Relaxed structures: P63mc AlN(10-10) on I4/m CsAgO(110)

6 cells of AlN(10-10) on 2 of CsAgO(110), with [1-210] along [001]; the film is strained by −0.9% and −4.0% in the plane and +1.7% along its normal. The learned potential PET-MAD placed the film on the substrate, for up to three pairs of terminations. DFT then relaxed up to 6 Å on each side of the interface, with the rest of the substrate held and the rest of the film rigid, and the same atoms of each slab alone.

The interface (24 Ag, 84 Al, 24 Cs, 84 N and 24 O atoms), relaxed in r2SCAN+rVV10:
240
Lattice="6.1491 0 0 0 14.312 0 0 0 51.2" pbc="T T F"
Cs 0.004 2.293 6.583
Cs 3.081 4.882 6.592
Cs 3.078 9.449 6.583
Cs 0.007 12.038 6.592
Ag 3.078 0.006 6.939
Ag 0.004 7.162 6.939
O 3.072 2.062 6.959
O 0.007 5.109 6.967
O 6.146 9.218 6.959
O 3.081 12.265 6.967
Ag 3.077 2.072 9.001
Ag 0 5.104 9.011
Ag 0.002 9.229 9.001
Ag 3.074 12.26 9.011
O 3.075 2.054 11.046
O 0 9.21 11.046
Ag 3.075 0.007 11.057
O 0 5.117 11.061
Ag 0 7.163 11.057
O 3.075 12.273 11.061
Cs 0 2.168 11.166
Cs 3.075 4.997 11.175
Cs 3.075 9.324 11.166
Cs 0 12.153 11.175
Cs 3.075 2.159 13.995
Cs 0 4.988 14.004
Cs 0 9.315 13.995
Cs 3.075 12.144 14.004
O 0 2.039 14.109
O 3.075 5.102 14.124
Ag 3.075 7.149 14.113
O 3.075 9.195 14.109
O 0 12.258 14.124
Ag 0 14.305 14.113
Ag 0 2.05 16.156
Ag 3.075 5.106 16.17
Ag 3.075 9.206 16.156
Ag 0 12.262 16.17
Ag 0 0.007 18.213
O 0 2.054 18.202
O 3.075 5.117 18.217
Ag 3.075 7.163 18.213
O 3.075 9.21 18.202
O 0 12.273 18.217
Cs 3.075 2.168 18.322
Cs 0 4.997 18.331
Cs 0 9.324 18.322
Cs 3.075 12.153 18.331
Cs 0 2.159 21.151
Cs 3.075 4.988 21.16
Cs 3.075 9.315 21.151
Cs 0 12.144 21.16
O 0.004 9.355 21.4
Ag 0.025 7.337 21.547
O 3.055 12.075 21.644
Ag 3.117 14.087 21.615
O 3.066 1.839 21.76
O 0.009 5.302 21.761
Ag 0.279 9.799 23.45
Ag 2.341 1.339 23.666
Ag 5.441 5.763 23.7
Ag 3.338 11.466 23.686
Cs 2.773 8.104 24.686
Cs 6.137 12.902 24.668
Cs 5.282 2.59 24.758
Cs 2.155 4.361 24.915
O 4.118 10.491 25.346
O 0.989 10.257 25.372
O 1.468 0.9 25.465
O 4.527 5.548 25.506
Ag 5.732 8.297 25.549
Ag 3.07 13.643 25.677
Al 1.131 10.756 27.108
Al 4.191 10.813 27.095
Al 1.224 1.269 27.243
Al 4.324 6.005 27.227
N 1.182 12.6 27.248
N 4.207 2.953 27.311
N 1.141 3.101 27.283
N 1.146 7.785 27.334
N 4.258 7.826 27.31
N 4.218 12.697 27.279
Al 4.212 1.191 27.634
Al 1.152 6.05 27.693
Al 2.724 8.393 28.144
N 2.678 10.253 28.107
N 5.733 10.269 28.116
Al 5.818 13.096 28.148
N 5.846 0.665 28.189
Al 2.684 3.535 28.188
Al 5.759 3.529 28.183
N 2.771 5.412 28.173
Al 5.747 8.404 28.227
Al 2.646 13.059 28.247
N 2.635 0.639 28.296
N 5.738 5.397 28.274
Al 5.801 1.177 30.034
N 5.77 3.042 30.023
N 2.691 3.063 30.027
Al 2.738 5.977 30.021
N 2.701 7.846 29.988
N 5.77 7.842 30.028
Al 2.688 10.719 29.958
Al 5.762 10.752 29.953
N 2.694 12.58 30.039
N 5.768 12.618 29.988
Al 2.673 1.198 30.077
Al 5.749 5.977 30.061
N 4.239 0.67 30.938
Al 1.153 3.584 30.933
Al 4.236 3.561 30.936
N 1.173 5.459 30.926
Al 1.164 8.361 30.931
Al 4.231 8.371 30.934
N 1.148 10.227 30.918
N 4.231 10.232 30.92
Al 1.153 13.092 30.937
Al 4.236 13.104 30.93
N 1.156 0.653 30.971
N 4.234 5.435 30.961
Al 1.159 1.194 32.746
Al 4.233 1.194 32.746
N 1.158 3.063 32.739
N 4.233 3.063 32.739
Al 1.159 5.964 32.746
Al 4.233 5.964 32.746
N 1.158 7.833 32.739
N 4.233 7.833 32.739
Al 1.159 10.735 32.746
Al 4.233 10.735 32.746
N 1.158 12.604 32.739
N 4.233 12.604 32.739
N 2.696 0.678 33.673
N 5.771 0.678 33.673
Al 2.695 3.579 33.667
Al 5.77 3.579 33.667
N 2.696 5.448 33.673
N 5.771 5.448 33.673
Al 2.695 8.35 33.667
Al 5.77 8.35 33.667
N 2.696 10.219 33.673
N 5.771 10.219 33.673
Al 2.695 13.12 33.667
Al 5.77 13.12 33.667
Al 2.696 1.194 35.477
Al 5.771 1.194 35.477
N 2.696 3.063 35.47
N 5.77 3.063 35.47
Al 2.696 5.964 35.477
Al 5.771 5.964 35.477
N 2.696 7.833 35.47
N 5.77 7.833 35.47
Al 2.696 10.735 35.477
Al 5.771 10.735 35.477
N 2.696 12.604 35.47
N 5.77 12.604 35.47
N 1.159 0.678 36.404
N 4.233 0.678 36.404
Al 1.158 3.579 36.398
Al 4.233 3.579 36.398
N 1.159 5.448 36.404
N 4.233 5.448 36.404
Al 1.158 8.35 36.398
Al 4.233 8.35 36.398
N 1.159 10.219 36.404
N 4.233 10.219 36.404
Al 1.158 13.12 36.398
Al 4.233 13.12 36.398
Al 1.159 1.194 38.208
Al 4.233 1.194 38.208
N 1.158 3.063 38.201
N 4.233 3.063 38.201
Al 1.159 5.964 38.208
Al 4.233 5.964 38.208
N 1.158 7.833 38.201
N 4.233 7.833 38.201
Al 1.159 10.735 38.208
Al 4.233 10.735 38.208
N 1.158 12.604 38.201
N 4.233 12.604 38.201
N 2.696 0.678 39.135
N 5.771 0.678 39.135
Al 2.695 3.579 39.129
Al 5.77 3.579 39.129
N 2.696 5.448 39.135
N 5.771 5.448 39.135
Al 2.695 8.35 39.129
Al 5.77 8.35 39.129
N 2.696 10.219 39.135
N 5.771 10.219 39.135
Al 2.695 13.12 39.129
Al 5.77 13.12 39.129
Al 2.696 1.184 40.944
Al 5.77 1.184 40.944
N 2.695 3.057 40.93
N 5.77 3.057 40.93
Al 2.696 5.955 40.944
Al 5.77 5.955 40.944
N 2.695 7.827 40.93
N 5.77 7.827 40.93
Al 2.696 10.726 40.944
Al 5.77 10.726 40.944
N 2.695 12.598 40.93
N 5.77 12.598 40.93
Al 1.158 3.59 41.818
Al 4.232 3.59 41.818
Al 1.158 8.361 41.818
Al 4.232 8.361 41.818
Al 1.158 13.132 41.818
Al 4.232 13.132 41.818
N 1.158 0.679 41.867
N 4.233 0.679 41.867
N 1.158 5.45 41.867
N 4.233 5.45 41.867
N 1.158 10.22 41.867
N 4.233 10.22 41.867
Al 1.158 1.175 43.74
Al 4.232 1.175 43.74
N 1.158 3.041 43.654
N 4.232 3.041 43.654
Al 1.158 5.946 43.74
Al 4.232 5.946 43.74
N 1.158 7.811 43.654
N 4.232 7.811 43.654
Al 1.158 10.717 43.74
Al 4.232 10.717 43.74
N 1.158 12.582 43.654
N 4.232 12.582 43.654
Al 2.694 3.694 44.362
Al 5.769 3.694 44.362
Al 2.694 8.465 44.362
Al 5.769 8.465 44.362
Al 2.694 13.235 44.362
Al 5.769 13.235 44.362
N 2.695 0.671 44.577
N 5.769 0.671 44.577
N 2.695 5.441 44.577
N 5.769 5.441 44.577
N 2.695 10.212 44.577
N 5.769 10.212 44.577

The strained slab of P63mc AlN(10-10) alone (84 Al and 84 N atoms), relaxed in r2SCAN+rVV10:
168
Lattice="6.1491 0 0 0 14.312 0 0 0 30.72" pbc="T T F"
N 1.162 3.055 6.71
N 4.236 3.055 6.71
N 1.162 7.825 6.71
N 4.236 7.825 6.71
N 1.162 12.596 6.71
N 4.236 12.596 6.71
Al 1.162 1.308 6.929
Al 4.236 1.308 6.929
Al 1.162 6.078 6.929
Al 4.236 6.078 6.929
Al 1.162 10.849 6.929
Al 4.236 10.849 6.929
Al 2.699 3.56 7.546
Al 5.774 3.56 7.546
Al 2.699 8.33 7.546
Al 5.774 8.331 7.546
Al 2.699 13.101 7.546
Al 5.774 13.101 7.546
N 2.699 0.653 7.644
N 5.774 0.654 7.644
N 2.699 5.424 7.644
N 5.774 5.424 7.644
N 2.699 10.195 7.644
N 5.774 10.195 7.644
N 2.699 3.064 9.424
N 5.774 3.064 9.424
N 2.699 7.835 9.424
N 5.774 7.835 9.424
N 2.699 12.605 9.424
N 5.774 12.605 9.424
Al 2.699 1.204 9.473
Al 5.774 1.205 9.473
Al 2.699 5.975 9.473
Al 5.774 5.975 9.473
Al 2.699 10.746 9.473
Al 5.774 10.746 9.473
Al 1.162 3.571 10.344
Al 4.237 3.571 10.344
Al 1.162 8.342 10.344
Al 4.237 8.342 10.344
Al 1.162 13.112 10.344
Al 4.237 13.112 10.344
N 1.162 0.673 10.368
N 4.237 0.673 10.368
N 1.162 5.444 10.368
N 4.237 5.444 10.368
N 1.162 10.215 10.368
N 4.237 10.215 10.368
Al 1.162 1.195 12.169
Al 4.237 1.195 12.169
N 1.162 3.064 12.162
N 4.237 3.064 12.162
Al 1.162 5.966 12.169
Al 4.237 5.966 12.169
N 1.162 7.835 12.162
N 4.237 7.835 12.162
Al 1.162 10.737 12.169
Al 4.237 10.737 12.169
N 1.162 12.606 12.162
N 4.237 12.606 12.162
N 2.7 0.679 13.096
N 5.774 0.679 13.096
Al 2.699 3.581 13.09
Al 5.774 3.581 13.09
N 2.7 5.45 13.096
N 5.774 5.45 13.096
Al 2.699 8.351 13.09
Al 5.774 8.351 13.09
N 2.7 10.221 13.096
N 5.774 10.221 13.096
Al 2.699 13.122 13.09
Al 5.774 13.122 13.09
Al 2.7 1.195 14.9
Al 5.774 1.195 14.9
N 2.699 3.064 14.893
N 5.774 3.064 14.893
Al 2.7 5.966 14.9
Al 5.774 5.966 14.9
N 2.699 7.835 14.893
N 5.774 7.835 14.893
Al 2.7 10.737 14.9
Al 5.774 10.737 14.9
N 2.699 12.606 14.893
N 5.774 12.606 14.893
N 1.162 0.679 15.827
N 4.237 0.679 15.827
Al 1.162 3.581 15.821
Al 4.236 3.581 15.821
N 1.162 5.45 15.827
N 4.237 5.45 15.827
Al 1.162 8.351 15.821
Al 4.236 8.351 15.821
N 1.162 10.221 15.827
N 4.237 10.221 15.827
Al 1.162 13.122 15.821
Al 4.236 13.122 15.821
Al 1.162 1.195 17.631
Al 4.237 1.195 17.631
N 1.162 3.064 17.624
N 4.237 3.064 17.624
Al 1.162 5.966 17.631
Al 4.237 5.966 17.631
N 1.162 7.835 17.624
N 4.237 7.835 17.624
Al 1.162 10.737 17.631
Al 4.237 10.737 17.631
N 1.162 12.606 17.624
N 4.237 12.606 17.624
N 2.7 0.679 18.558
N 5.774 0.679 18.558
Al 2.699 3.581 18.552
Al 5.774 3.581 18.552
N 2.7 5.45 18.558
N 5.774 5.45 18.558
Al 2.699 8.351 18.552
Al 5.774 8.351 18.552
N 2.7 10.221 18.558
N 5.774 10.221 18.558
Al 2.699 13.122 18.552
Al 5.774 13.122 18.552
Al 2.699 1.186 20.367
Al 5.774 1.186 20.367
N 2.699 3.058 20.353
N 5.773 3.058 20.353
Al 2.699 5.957 20.367
Al 5.774 5.957 20.367
N 2.699 7.829 20.353
N 5.773 7.829 20.353
Al 2.699 10.727 20.367
Al 5.774 10.727 20.367
N 2.699 12.6 20.353
N 5.773 12.6 20.353
Al 1.162 3.592 21.241
Al 4.236 3.592 21.241
Al 1.162 8.363 21.241
Al 4.236 8.363 21.241
Al 1.162 13.133 21.241
Al 4.236 13.133 21.241
N 1.162 0.681 21.29
N 4.236 0.681 21.29
N 1.162 5.451 21.29
N 4.236 5.451 21.29
N 1.162 10.222 21.29
N 4.236 10.222 21.29
N 1.161 3.042 23.077
N 4.236 3.042 23.077
N 1.161 7.813 23.077
N 4.236 7.813 23.077
N 1.161 12.584 23.077
N 4.236 12.584 23.077
Al 1.161 1.177 23.163
Al 4.236 1.177 23.163
Al 1.161 5.948 23.163
Al 4.236 5.948 23.163
Al 1.161 10.718 23.163
Al 4.236 10.718 23.163
Al 2.698 3.696 23.785
Al 5.773 3.696 23.785
Al 2.698 8.466 23.785
Al 5.773 8.466 23.785
Al 2.698 13.237 23.785
Al 5.773 13.237 23.785
N 2.698 0.672 24
N 5.773 0.672 24
N 2.698 5.443 24
N 5.773 5.443 24
N 2.698 10.214 24
N 5.773 10.214 24
